Relaxed point defects in Zn2Al2S5 (P21)

Each is one defect in a periodic cell, named by the atoms that it adds and removes. Nearby atoms may have rearranged, and its site needn't be the most stable one. Unless it was free, the lattice is the bulk crystal's, which may come from another functional.

Zn in place of one S atom (Al16S39Zn17, charge -4), relaxed in r2SCAN:
72
Lattice="-3.2635 6.1476 -9.3459 -3.2635 -6.1476 -9.3459 -13.0151 0 0.0049" pbc="T T T"
S -8.873 0.572 -17.054
S -15.185 0.65 -16.885
Zn -7.594 1.389 -15.2
Zn -14.06 -0.002 -15.006
S -18.172 0.688 -15.003
S -14.082 -2.383 -14.908
S -7.55 -2.311 -14.91
S -11.878 0.794 -14.846
S -17.392 -2.299 -13.112
S -10.94 -2.32 -13.065
Al -17.399 -0.028 -13.106
Zn -15.241 -3.119 -12.954
Zn -8.686 -3.104 -13.026
Al -10.858 -0.056 -13.01
S -8.765 0.621 -13.006
S -15.193 0.679 -13.046
Zn -15.12 3.066 -12.962
Zn -8.69 3.118 -12.96
S -5.423 0.76 -11.268
Zn -7.613 -0.136 -11.158
S -11.914 0.728 -11.163
S -14.056 -2.44 -11.129
S -7.582 -2.443 -11.107
Zn -14.085 -0.143 -11.126
S -14.016 3.736 -11.066
S -7.597 3.733 -10.964
S -4.317 -2.244 -9.56
S -10.879 -2.293 -9.451
Al -8.782 -3.113 -9.36
Al -4.35 0.007 -9.41
S -4.29 3.855 -9.437
S -8.731 -5.381 -9.334
S -15.288 -5.334 -9.338
Al -15.257 -3.046 -9.317
Al -10.807 -0.031 -9.331
S -15.234 0.784 -9.336
S -8.713 0.761 -9.263
Al -15.228 3.054 -9.33
S -10.821 3.833 -9.298
Al -10.808 6.104 -9.33
Al -8.704 3.041 -9.221
S -5.436 0.811 -7.658
Zn -11.951 -3.187 -7.581
S -7.765 -2.309 -7.551
Zn -5.443 -3.073 -7.525
S -14.073 -2.352 -7.533
S -11.948 0.655 -7.534
Zn -11.989 2.962 -7.492
Zn -5.346 3.095 -7.492
S -14.151 3.816 -7.483
S -7.648 3.8 -7.375
Zn -4.155 -0.241 -5.996
Zn -10.841 -0.076 -5.664
Al -8.574 -3.069 -5.619
Al -2.204 -3.122 -5.645
S -10.783 -2.425 -5.629
S -2.03 0.854 -5.61
Al -8.655 3.024 -5.554
Al -2.188 3.082 -5.601
Zn -4.414 -2.419 -5.548
S -8.674 0.77 -5.496
S -13.99 -2.311 -3.834
Al -14.159 -0.084 -3.784
S -5.51 0.715 -3.753
S -7.858 -2.278 -3.66
Al -7.616 -0.056 -3.675
S -11.971 0.669 -3.722
Zn -4.37 -0.138 -1.88
S -2.155 0.69 -1.945
Zn -10.846 -0.108 -1.759
S -8.654 0.726 -1.806
Al -1.118 -0.021 -0.039

Zn in place of one S atom (Al16S39Zn17, charge +3, atomic moments summing to 0.3 μB), loosely relaxed in r2SCAN:
72
Lattice="-3.2635 6.1476 -9.3459 -3.2635 -6.1476 -9.3459 -13.0151 0 0.0049" pbc="T T T"
S -15.259 0.66 -16.928
S -8.785 0.7 -16.897
Zn -14.108 -0.007 -15.081
Zn -7.628 -0.029 -15.07
S -14.104 -2.365 -14.965
S -7.559 -2.373 -14.938
S -11.923 0.802 -14.905
S -5.439 0.772 -14.911
Zn -8.963 2.915 -13.417
S -17.442 -2.296 -13.111
S -10.973 -2.281 -13.096
Al -17.379 -0.052 -13.127
S -15.252 0.699 -13.09
S -8.767 0.671 -13.081
Zn -15.227 -3.068 -12.982
Zn -8.796 -3.021 -13.021
Al -10.981 -0.022 -13.041
Zn -15.167 3.036 -12.976
S -5.433 0.708 -11.202
S -11.946 0.788 -11.191
S -7.623 -2.453 -11.114
S -14.084 -2.414 -11.121
Zn -14.105 -0.127 -11.14
Zn -7.667 -0.148 -11.138
Zn -5.587 3.059 -11.117
S -14.099 3.775 -11.123
S -10.72 3.863 -9.463
S -10.893 -2.272 -9.392
S -4.349 -2.281 -9.41
Al -4.317 -6.076 -9.298
S -15.229 -5.353 -9.273
Al -15.241 -3.075 -9.337
Al -8.797 -3.034 -9.27
Al -10.883 -0.006 -9.347
Al -4.295 -0.035 -9.27
S -8.719 0.744 -9.298
S -15.238 0.785 -9.31
Al -15.171 3.034 -9.334
S -4.341 3.873 -9.313
S -8.713 -5.324 -9.219
Al -8.685 2.98 -9.204
Zn -11.999 -3.187 -7.566
Zn -5.511 -3.138 -7.595
S -12.006 0.71 -7.568
S -5.516 0.657 -7.554
Zn -11.927 3.004 -7.598
S -14.175 -2.29 -7.47
S -14.143 3.862 -7.506
S -7.68 -2.274 -7.447
Zn -5.492 2.935 -7.429
S -7.621 3.862 -7.448
Al -2.17 -3.139 -5.683
Zn -10.861 0.014 -5.725
Zn -4.314 0.031 -5.716
Al -2.116 3.062 -5.653
Al -8.724 -3.086 -5.62
S -10.881 -2.36 -5.606
S -4.307 -2.347 -5.622
S -8.659 0.786 -5.569
S -2.127 0.788 -5.592
Al -8.689 3.049 -5.601
S -5.51 0.723 -3.793
S -14.22 -2.306 -3.742
S -7.715 -2.292 -3.734
Al -14.133 0.029 -3.749
Al -7.688 -0.004 -3.706
S -11.984 0.702 -3.738
S -2.104 0.699 -1.859
Zn -10.844 -0.064 -1.779
Zn -4.357 0.741 -1.826
S -8.649 0.768 -1.845
Al -7.559 -0.003 -0.012

Zn in place of one S atom (Al16S39Zn17, charge +1, atomic moments summing to 0.5 μB), relaxed in r2SCAN:
72
Lattice="-3.2635 6.1476 -9.3459 -3.2635 -6.1476 -9.3459 -13.0151 0 0.0049" pbc="T T T"
Al -7.589 0.007 -18.663
S -15.219 0.633 -16.921
S -8.773 0.697 -16.92
Zn -7.63 0.027 -15.057
S -14.107 -2.38 -14.951
S -7.553 -2.338 -14.953
Zn -14.111 -0.02 -15.038
S -11.923 0.782 -14.872
S -5.428 0.811 -14.934
S -17.447 -2.251 -13.131
Al -17.444 0.013 -13.095
S -15.285 0.717 -13.086
S -8.756 0.68 -13.079
Zn -15.253 -3.059 -12.986
Zn -8.768 -3.017 -13.032
S -10.96 -2.286 -13.048
Al -10.933 -0.014 -13.021
Zn -15.233 3.076 -12.992
Zn -8.482 3.107 -12.966
S -11.939 0.771 -11.17
S -5.508 0.789 -11.214
S -7.603 -2.48 -11.115
S -14.096 -2.393 -11.138
Zn -7.687 -0.175 -11.146
Zn -14.119 -0.092 -11.147
Zn -6.766 3.114 -11.114
S -14.109 3.766 -11.135
Al -15.249 -3.065 -9.355
S -10.872 -2.301 -9.381
S -4.344 -2.247 -9.438
Al -15.264 3.065 -9.369
S -10.654 3.82 -9.432
S -4.403 3.867 -9.412
Al -10.796 6.08 -9.351
S -8.693 -5.363 -9.254
S -15.243 -5.347 -9.303
Al -8.772 -3.07 -9.283
Al -10.864 -0.025 -9.329
Al -4.361 0.017 -9.338
S -8.728 0.696 -9.27
S -15.281 0.803 -9.333
Al -8.535 2.977 -9.235
Zn -5.473 -3.146 -7.609
S -12.002 0.686 -7.552
S -5.513 0.701 -7.567
Zn -11.904 2.986 -7.623
Zn -11.938 -3.213 -7.537
S -14.115 -2.317 -7.519
S -7.655 -2.311 -7.465
Zn -5.466 3.001 -7.493
S -14.144 3.828 -7.539
S -7.627 3.843 -7.347
Zn -4.309 -0.006 -5.765
Al -2.145 -3.078 -5.702
S -4.291 -2.352 -5.704
Zn -10.843 -0.014 -5.714
Al -2.123 3.089 -5.664
Al -8.612 -3.103 -5.58
S -10.794 -2.379 -5.581
S -2.141 0.817 -5.585
S -8.653 0.768 -5.518
Al -8.684 3.033 -5.545
S -14.208 -2.287 -3.79
S -7.511 -2.315 -3.771
Al -14.133 -0.012 -3.77
S -5.498 0.736 -3.816
Al -7.652 -0.067 -3.687
S -11.985 0.71 -3.749
Zn -4.333 0.619 -1.864
S -2.086 0.729 -1.879
Zn -10.847 -0.078 -1.791
S -8.631 0.72 -1.831

Zn in place of one S atom (Al16S39Zn17, charge -1, atomic moments summing to 0.5 μB), relaxed in r2SCAN:
72
Lattice="-3.2635 6.1476 -9.3459 -3.2635 -6.1476 -9.3459 -13.0151 0 0.0049" pbc="T T T"
S -8.778 0.435 -16.874
S -15.181 0.654 -16.92
S -14.063 -2.365 -14.951
Zn -14.07 -0.003 -15.041
Zn -7.495 0.004 -15.017
S -7.51 -2.367 -14.947
S -11.898 0.857 -14.883
S -5.308 0.793 -14.839
Zn -8.837 3.097 -13.623
S -10.892 -2.271 -13.239
S -17.368 -2.284 -13.081
Al -10.861 -0.013 -13.077
S -15.2 0.715 -13.066
S -8.706 0.671 -13.083
Zn -15.188 -3.091 -12.966
Zn -8.69 -3.042 -13.001
Al -17.36 -0.025 -12.998
Zn -15.207 3.089 -12.927
S -7.729 3.706 -11.446
Zn -7.567 -0.113 -11.152
S -11.898 0.733 -11.217
S -14.199 -2.363 -11.05
S -7.532 -2.416 -11.137
Zn -14.103 -0.069 -11.102
S -5.34 0.646 -11.102
S -14.04 3.766 -11.084
S -10.83 -2.287 -9.5
Al -8.72 3.051 -9.547
S -8.691 -5.391 -9.36
Al -8.75 -3.122 -9.41
Al -10.798 -0.016 -9.375
S -10.831 3.854 -9.418
S -4.293 3.874 -9.434
Al -10.794 6.115 -9.374
S -15.255 -5.333 -9.267
S -15.214 0.805 -9.257
S -8.698 0.787 -9.34
Al -15.213 3.073 -9.316
Al -15.236 -3.057 -9.186
Al -4.307 -0.025 -9.181
S -4.293 -2.267 -8.728
Zn -11.831 -3.205 -7.624
S -11.946 0.692 -7.591
Zn -11.938 2.994 -7.566
Zn -5.437 3.091 -7.577
S -7.681 3.819 -7.635
S -13.928 -2.331 -7.5
S -7.82 -2.318 -7.514
S -5.475 0.809 -7.492
S -14.119 3.859 -7.479
Zn -6.023 -3.609 -6.832
Zn -4.174 -2.241 -6.197
Zn -10.854 0.018 -5.705
Al -8.634 3.067 -5.741
Al -8.758 -3.011 -5.595
Al -2.01 -3.036 -5.643
S -10.899 -2.346 -5.594
Zn -4.267 0.079 -5.643
S -8.659 0.808 -5.581
Al -2.078 3.089 -5.605
S -2.043 0.851 -5.54
S -14.102 -2.269 -3.718
S -7.775 -2.232 -3.748
Al -14.122 -0.012 -3.689
Al -7.661 0.017 -3.722
S -11.948 0.706 -3.706
S -5.506 0.764 -3.736
Zn -4.341 -0.171 -1.875
S -2.158 0.746 -1.852
S -8.646 0.789 -1.84
Zn -10.825 -0.073 -1.736
Al -1.068 -0.003 -0.009

Zn in place of one S atom (Al16S39Zn17, charge -3, atomic moments summing to 0.5 μB), relaxed in r2SCAN:
72
Lattice="-3.2635 6.1476 -9.3459 -3.2635 -6.1476 -9.3459 -13.0151 0 0.0049" pbc="T T T"
S -8.824 0.546 -16.985
S -15.181 0.653 -16.89
Zn -7.551 1.329 -15.1
Zn -14.064 -0.006 -15.007
S -18.199 0.703 -14.971
S -14.078 -2.384 -14.927
S -7.548 -2.3 -14.918
S -11.879 0.798 -14.857
S -17.39 -2.292 -13.092
S -10.931 -2.316 -13.11
Al -17.393 -0.024 -13.07
Zn -8.878 3.125 -13.086
Zn -15.236 -3.113 -12.971
Zn -8.672 -3.062 -13.029
Al -10.861 -0.058 -13.023
S -8.76 0.637 -12.988
S -15.201 0.691 -13.048
Zn -15.183 3.072 -12.972
S -11.912 0.724 -11.176
S -5.393 0.735 -11.206
S -14.075 -2.419 -11.139
S -7.546 -2.429 -11.115
Zn -14.096 -0.119 -11.115
Zn -7.592 -0.121 -11.13
S -14.061 3.736 -11.085
S -7.661 3.728 -11.123
S -10.818 -2.284 -9.455
Al -8.732 -3.112 -9.366
S -4.312 -2.277 -9.419
S -4.312 3.835 -9.424
Al -4.357 6.105 -9.366
S -15.269 -5.355 -9.316
S -8.712 -5.381 -9.329
Al -15.234 -3.074 -9.332
Al -10.797 -0.017 -9.342
Al -4.338 -0.012 -9.325
S -15.228 0.772 -9.302
S -8.7 0.77 -9.258
Al -15.24 3.043 -9.325
Al -8.698 3.048 -9.308
S -10.819 3.839 -9.331
Al -10.8 6.108 -9.336
Zn -5.505 -3.254 -7.565
Zn -11.897 -3.193 -7.609
S -14.013 -2.334 -7.591
S -11.954 0.666 -7.556
S -5.432 0.752 -7.563
S -7.704 -2.332 -7.522
Zn -11.989 2.973 -7.521
Zn -5.345 3.036 -7.476
S -14.157 3.818 -7.486
S -7.627 3.796 -7.453
Al -2.13 -3.107 -5.758
Zn -4.24 -0.165 -5.738
Zn -10.843 -0.046 -5.688
Al -8.613 -3.072 -5.613
S -10.804 -2.406 -5.636
Zn -4.368 -2.427 -5.602
S -2.069 0.864 -5.577
Al -8.644 3.042 -5.616
Al -2.183 3.098 -5.592
S -8.667 0.783 -5.527
S -14.058 -2.302 -3.866
Al -14.152 -0.062 -3.771
S -7.898 -2.256 -3.656
Al -7.638 -0.02 -3.685
S -11.964 0.672 -3.726
S -5.518 0.749 -3.737
Zn -4.366 -0.135 -1.87
S -2.147 0.68 -1.909
Zn -10.84 -0.11 -1.76
S -8.653 0.744 -1.807

Al in place of one S atom (Al17S39Zn16, charge +1), relaxed in r2SCAN:
72
Lattice="-3.2635 6.1476 -9.3459 -3.2635 -6.1476 -9.3459 -13.0151 0 0.0049" pbc="T T T"
S -15.165 0.599 -16.951
S -8.776 0.709 -16.895
Zn -14.076 -0.018 -15.054
Zn -7.657 0.103 -14.979
S -5.428 0.839 -14.953
S -14.123 -2.371 -14.946
S -7.552 -2.281 -14.931
S -11.903 0.808 -14.848
S -17.451 -2.21 -13.137
Al -17.428 0.052 -13.129
S -15.267 0.724 -13.097
Zn -15.262 -3.045 -12.987
Zn -8.723 -3.037 -12.985
S -10.902 -2.209 -13.013
Al -10.874 0.072 -12.992
S -8.722 0.894 -13.001
Zn -15.217 3.078 -13.027
Zn -8.406 3.549 -12.827
Zn -14.099 -0.092 -11.156
S -5.538 0.862 -11.224
S -14.085 -2.391 -11.147
S -7.535 -2.421 -11.144
Zn -7.786 -0.159 -11.11
S -11.926 0.77 -11.131
S -14.137 3.776 -11.147
Al -6.475 3.127 -10.784
S -8.634 -5.5 -9.516
Al -4.413 -6.082 -9.364
Al -8.72 -3.204 -9.409
Al -15.253 -3.046 -9.367
S -10.834 -2.377 -9.421
S -4.354 -2.229 -9.428
S -15.298 0.811 -9.352
Al -15.261 3.06 -9.382
S -10.571 3.748 -9.426
S -4.471 3.869 -9.428
Al -10.73 6.019 -9.377
S -15.318 -5.33 -9.341
Al -10.876 -0.101 -9.303
Al -4.373 0.031 -9.334
S -8.749 0.598 -9.157
Al -8.459 2.851 -9.107
Zn -11.914 -3.248 -7.581
Zn -5.5 -3.134 -7.587
S -12.045 0.652 -7.556
S -5.531 0.739 -7.589
Zn -11.888 2.953 -7.646
S -14.153 3.834 -7.559
S -7.693 -2.383 -7.54
S -14.097 -2.331 -7.534
Zn -5.503 3.033 -7.406
S -7.643 3.886 -7.271
Zn -4.334 0.048 -5.772
Al -2.149 -3.048 -5.715
S -4.287 -2.307 -5.708
Zn -10.878 0.006 -5.712
Al -2.135 3.118 -5.668
Al -8.611 -3.082 -5.611
S -10.801 -2.366 -5.614
S -2.145 0.848 -5.581
S -8.71 0.831 -5.507
Al -8.69 3.091 -5.466
S -5.532 0.771 -3.86
S -14.209 -2.282 -3.784
S -7.518 -2.257 -3.811
Al -14.175 0.016 -3.736
Al -7.677 -0.017 -3.714
S -12.026 0.723 -3.739
Zn -4.394 -0.393 -2.132
S -2.269 0.656 -1.899
Zn -10.858 -0.061 -1.796
S -8.645 0.688 -1.815

Al in place of one S atom (Al17S39Zn16, charge +3), relaxed in r2SCAN:
72
Lattice="-3.2635 6.1476 -9.3459 -3.2635 -6.1476 -9.3459 -13.0151 0 0.0049" pbc="T T T"
S -15.256 0.654 -16.943
S -8.789 0.693 -16.886
Zn -14.104 -0.01 -15.097
Zn -7.63 -0.036 -15.059
S -14.096 -2.367 -14.976
S -7.526 -2.379 -14.938
S -11.924 0.806 -14.91
S -5.439 0.767 -14.904
Zn -8.99 2.914 -13.429
S -17.432 -2.288 -13.101
S -10.96 -2.287 -13.126
Al -17.378 -0.04 -13.116
Al -10.977 -0.028 -13.051
S -15.249 0.692 -13.094
S -8.763 0.675 -13.078
Zn -15.218 -3.078 -12.983
Zn -8.78 -3.02 -13.023
Zn -15.18 3.021 -12.959
S -11.936 0.788 -11.201
S -5.435 0.775 -11.189
S -7.604 -2.453 -11.118
S -14.084 -2.429 -11.108
Zn -7.665 -0.16 -11.12
Zn -14.084 -0.14 -11.148
S -14.093 3.771 -11.124
Al -5.972 3.141 -10.972
S -10.591 3.877 -9.498
S -4.356 -2.277 -9.409
S -10.885 -2.247 -9.389
Al -10.85 0.025 -9.351
Al -8.469 3.039 -9.383
S -4.355 3.842 -9.357
Al -4.327 -6.088 -9.285
S -15.242 -5.36 -9.266
Al -15.248 -3.076 -9.319
Al -8.793 -3.016 -9.277
Al -4.293 -0.029 -9.263
S -15.228 0.766 -9.313
S -8.693 0.778 -9.313
Al -15.156 3.011 -9.343
S -8.708 -5.302 -9.21
Zn -11.84 3.012 -7.658
Zn -11.997 -3.188 -7.576
Zn -5.527 -3.142 -7.6
S -11.996 0.723 -7.581
S -5.513 0.66 -7.55
S -14.114 3.835 -7.522
S -7.586 3.864 -7.464
S -14.182 -2.303 -7.437
S -7.688 -2.265 -7.441
Zn -5.477 2.94 -7.409
Zn -10.872 0.017 -5.729
Zn -4.313 0.03 -5.715
Al -2.082 3.057 -5.653
Al -8.744 -3.083 -5.619
Al -2.188 -3.144 -5.646
S -10.909 -2.36 -5.598
S -4.322 -2.348 -5.622
S -8.667 0.784 -5.578
S -2.124 0.775 -5.574
Al -8.678 3.05 -5.642
S -5.518 0.721 -3.796
S -7.734 -2.288 -3.736
Al -14.153 0.004 -3.724
Al -7.702 0.001 -3.712
S -12.003 0.683 -3.73
S -1.303 -2.344 -3.633
Zn -10.846 -0.065 -1.772
Zn -4.39 0.707 -1.823
S -2.136 0.671 -1.839
S -8.654 0.77 -1.844
Al -7.541 -0.01 -0.023

Al in place of one S atom (Al17S39Zn16, charge +5), loosely relaxed in r2SCAN:
72
Lattice="-3.2635 6.1476 -9.3459 -3.2635 -6.1476 -9.3459 -13.0151 0 0.0049" pbc="T T T"
S -15.236 0.637 -16.882
S -8.754 0.585 -16.919
Zn -14.086 -0.041 -15.035
Zn -7.568 0.028 -15.047
S -14.069 -2.407 -14.915
S -7.505 -2.396 -14.908
S -11.856 0.732 -14.912
S -5.337 0.69 -14.907
S -17.4 -2.354 -13.05
S -15.208 0.671 -13.058
S -10.896 -2.344 -13.043
Al -17.345 -0.103 -13.021
Al -10.917 -0.078 -13.017
S -8.728 0.659 -13.048
Zn -15.195 -3.102 -12.925
Zn -8.688 -3.051 -12.949
Zn -15.213 3.021 -12.866
Zn -9.01 2.859 -12.467
Zn -7.475 -0.176 -11.217
S -11.876 0.785 -11.18
S -5.369 0.765 -11.2
S -14.022 -2.41 -11.102
S -7.487 -2.448 -11.093
Zn -14.09 -0.111 -11.093
S -14.006 3.704 -11.089
S -7.496 3.694 -11.069
Al -8.826 -3.141 -9.48
S -10.87 -2.304 -9.421
Al -4.236 -0.037 -9.435
S -10.794 3.832 -9.388
S -4.282 3.812 -9.421
Al -4.254 6.083 -9.368
S -8.703 -5.37 -9.259
Al -15.144 -3.164 -9.342
S -4.239 -2.287 -9.344
Al -10.919 -0.06 -9.329
S -8.681 0.757 -9.271
Al -15.166 3.044 -9.303
Al -8.68 3.173 -9.255
Al -10.828 6.116 -9.326
S -15.179 -5.411 -9.236
S -15.196 0.762 -9.216
Zn -5.619 -3.393 -8.012
Zn -11.89 -3.231 -7.568
S -14.083 -2.281 -7.5
S -7.673 -2.323 -7.483
S -11.962 0.68 -7.536
S -5.455 0.683 -7.54
Zn -11.934 2.991 -7.53
Zn -5.374 3.19 -7.535
S -14.097 3.859 -7.474
Al -7.6 -0.017 -7.442
S -7.591 3.807 -7.409
Al -14.539 -3.333 -5.657
Zn -10.985 -0.094 -5.664
S -10.833 -2.422 -5.573
S -8.618 0.748 -5.554
S -2.053 0.757 -5.618
Al -8.65 3.136 -5.564
Al -2.024 3.062 -5.624
Al -8.725 -3.195 -5.524
Zn -4.274 0.588 -5.546
S -7.628 -2.282 -3.812
S -14.184 -2.343 -3.732
Al -14.118 -0.049 -3.703
S -11.954 0.669 -3.701
Al -7.606 -0.05 -3.596
S -5.462 0.682 -3.645
S -2.105 0.721 -1.848
S -8.653 0.765 -1.828
Zn -10.83 -0.154 -1.744
Zn -4.255 -0.128 -1.708

Al in place of one S atom (Al17S39Zn16, charge -1), relaxed in r2SCAN:
72
Lattice="-3.2635 6.1476 -9.3459 -3.2635 -6.1476 -9.3459 -13.0151 0 0.0049" pbc="T T T"
S -8.739 0.701 -16.969
S -15.214 0.622 -16.934
Zn -7.637 -0.006 -15.096
S -7.558 -2.359 -14.955
Zn -14.128 -0.038 -15.048
S -14.101 -2.4 -14.929
S -11.949 0.758 -14.875
S -5.447 0.837 -14.911
S -17.437 -2.233 -13.163
S -8.806 0.591 -13.152
Al -17.469 0.03 -13.066
S -15.295 0.727 -13.095
Zn -15.26 -3.072 -12.979
Zn -8.75 -3.08 -12.986
S -10.978 -2.335 -12.985
Al -10.952 -0.071 -13.037
Zn -8.491 2.995 -13.023
Zn -15.258 3.097 -12.995
Zn -14.124 -0.076 -11.154
S -11.933 0.749 -11.176
S -5.5 0.8 -11.213
Al -7.221 3.703 -11.151
S -14.096 -2.382 -11.138
S -7.601 -2.378 -11.133
Zn -7.726 -0.075 -11.144
S -14.107 3.77 -11.142
S -4.322 -2.23 -9.467
Al -4.285 -6.084 -9.392
Al -8.764 -3.079 -9.356
S -10.888 -2.318 -9.385
Al -4.366 0.033 -9.37
Al -15.264 3.091 -9.366
S -10.651 3.815 -9.372
S -4.369 3.92 -9.408
S -15.175 -5.335 -9.273
S -8.675 -5.317 -9.342
Al -15.238 -3.057 -9.346
Al -10.874 -0.051 -9.316
S -15.277 0.824 -9.339
Al -10.721 6.08 -9.342
S -8.758 0.631 -9.193
Al -8.508 2.921 -9.185
Zn -5.482 -3.142 -7.656
S -5.485 0.728 -7.583
Zn -11.9 2.976 -7.614
Zn -11.95 -3.225 -7.545
S -14.122 -2.319 -7.498
S -7.676 -2.339 -7.495
S -12.016 0.669 -7.539
Zn -5.483 3.032 -7.523
S -14.139 3.816 -7.526
S -7.646 3.826 -7.267
S -4.32 -2.335 -5.79
Al -2.191 -3.042 -5.672
Zn -10.832 -0.033 -5.714
Zn -4.363 0.019 -5.709
Al -2.14 3.072 -5.664
Al -8.624 -3.119 -5.607
S -10.811 -2.397 -5.6
S -2.139 0.811 -5.56
S -8.647 0.742 -5.5
Al -8.673 2.999 -5.49
S -7.536 -2.343 -3.818
S -14.216 -2.234 -3.778
S -11.959 0.706 -3.758
S -5.452 0.732 -3.751
Al -7.572 -0.093 -3.696
Al -14.144 0.051 -3.694
S -1.937 1.037 -1.869
Zn -10.818 -0.066 -1.791
Zn -4.052 -0.076 -1.77
S -8.6 0.663 -1.837

Al in place of one S atom (Al17S39Zn16, charge -3), loosely relaxed in r2SCAN:
72
Lattice="-3.2635 6.1476 -9.3459 -3.2635 -6.1476 -9.3459 -13.0151 0 0.0049" pbc="T T T"
S -8.86 0.524 -17.049
S -15.209 0.672 -16.879
Zn -7.59 0.448 -15.11
Zn -14.072 0.007 -15.012
S -5.253 0.682 -14.977
S -14.106 -2.371 -14.912
S -7.573 -2.23 -14.932
S -11.892 0.815 -14.863
S -17.418 -2.286 -13.099
S -10.968 -2.288 -13.071
Al -17.416 -0.025 -13.063
S -15.23 0.704 -13.062
Zn -15.253 -3.102 -12.953
Zn -8.728 -3.034 -13.007
Al -10.9 -0.031 -13.022
S -8.774 0.639 -13.006
Zn -15.15 3.097 -12.977
Zn -8.733 3.132 -12.922
S -11.934 0.757 -11.174
S -5.424 0.777 -11.234
S -14.07 -2.417 -11.133
S -7.592 -2.407 -11.113
Zn -14.113 -0.121 -11.127
Zn -7.605 -0.104 -11.116
S -14.037 3.744 -11.083
S -7.611 3.758 -10.97
S -10.893 -2.271 -9.457
S -4.338 -2.248 -9.53
S -4.308 3.848 -9.451
Al -8.799 -3.084 -9.363
Al -4.364 0.005 -9.358
S -8.756 -5.354 -9.334
S -15.293 -5.326 -9.332
Al -15.268 -3.033 -9.326
Al -10.84 -0.008 -9.333
S -15.247 0.788 -9.32
S -8.746 0.789 -9.265
Al -15.238 3.054 -9.34
S -10.852 3.855 -9.32
Al -10.836 6.126 -9.331
Al -8.739 3.069 -9.233
Zn -11.946 -3.164 -7.584
Zn -5.452 -3.238 -7.554
S -7.746 -2.319 -7.562
S -5.487 0.84 -7.64
S -14.08 -2.347 -7.539
S -11.986 0.676 -7.542
Zn -12 2.98 -7.505
Zn -5.413 3.113 -7.531
S -14.168 3.84 -7.495
S -7.689 3.841 -7.388
Zn -4.319 -0.136 -5.838
Al -2.187 -3.126 -5.67
Zn -10.859 -0.039 -5.68
Al -8.587 -3.044 -5.631
Al -4.479 -2.451 -5.589
S -10.793 -2.391 -5.636
S -2.113 0.891 -5.594
Al -8.68 3.045 -5.565
Al -2.183 3.115 -5.61
S -8.686 0.793 -5.51
S -14.024 -2.287 -3.847
Al -14.183 -0.051 -3.796
S -7.859 -2.251 -3.668
Al -7.649 -0.02 -3.674
S -11.993 0.688 -3.729
S -5.537 0.782 -3.741
Zn -4.393 -0.11 -1.867
S -2.175 0.71 -1.937
Zn -10.858 -0.1 -1.765
S -8.677 0.761 -1.808
Al -1.101 -0.038 -0.079

Al in place of one S atom (Al17S39Zn16, charge +2, atomic moments summing to 0.4 μB), relaxed in r2SCAN:
72
Lattice="-3.2635 6.1476 -9.3459 -3.2635 -6.1476 -9.3459 -13.0151 0 0.0049" pbc="T T T"
S -15.228 0.632 -16.92
S -8.789 0.691 -16.914
Zn -14.093 -0.02 -15.056
Zn -7.633 0.023 -15.059
S -14.113 -2.38 -14.96
S -7.557 -2.339 -14.966
S -11.914 0.795 -14.882
S -5.433 0.81 -14.939
S -17.456 -2.253 -13.132
S -10.966 -2.273 -13.062
Al -17.419 0.002 -13.133
S -15.273 0.705 -13.089
S -8.753 0.689 -13.076
Zn -15.253 -3.064 -12.99
Zn -8.782 -3.01 -13.04
Al -10.945 -0.003 -13.025
Zn -15.203 3.05 -12.993
Zn -8.452 3.077 -12.932
S -11.95 0.778 -11.175
S -5.521 0.783 -11.213
Al -6.36 3.075 -11.155
S -7.606 -2.485 -11.117
S -14.094 -2.417 -11.134
Zn -7.739 -0.196 -11.147
Zn -14.111 -0.124 -11.144
S -14.118 3.771 -11.136
S -10.617 3.833 -9.453
S -4.472 3.845 -9.463
S -10.877 -2.286 -9.38
S -4.354 -2.257 -9.417
Al -15.263 3.046 -9.387
Al -10.798 6.096 -9.353
Al -4.357 -6.113 -9.327
S -15.266 -5.358 -9.298
Al -15.25 -3.071 -9.346
Al -8.78 -3.053 -9.27
Al -10.874 -0.012 -9.332
Al -4.345 -0.004 -9.295
S -8.722 0.712 -9.276
S -15.281 0.795 -9.337
S -8.698 -5.344 -9.236
Al -8.508 2.976 -9.247
Zn -5.503 -3.146 -7.584
S -12.009 0.703 -7.558
S -5.524 0.686 -7.558
Zn -11.899 2.999 -7.641
S -14.172 3.834 -7.557
Zn -11.936 -3.212 -7.537
S -14.121 -2.315 -7.501
S -7.668 -2.289 -7.45
Zn -5.486 2.976 -7.468
S -7.621 3.856 -7.368
Zn -4.308 -0.006 -5.75
Al -2.164 -3.086 -5.702
S -4.302 -2.356 -5.671
Zn -10.856 0.002 -5.719
Al -2.126 3.083 -5.673
Al -8.607 -3.092 -5.559
S -10.799 -2.368 -5.576
S -2.135 0.806 -5.593
Al -8.69 3.036 -5.557
S -8.663 0.771 -5.523
S -7.472 -2.311 -3.753
Al -14.148 -0.001 -3.763
S -5.505 0.745 -3.827
S -14.255 -2.315 -3.726
Al -7.657 -0.061 -3.688
S -12.001 0.701 -3.742
Zn -4.377 0.699 -1.862
S -2.125 0.714 -1.884
Zn -10.848 -0.069 -1.787
S -8.637 0.727 -1.834
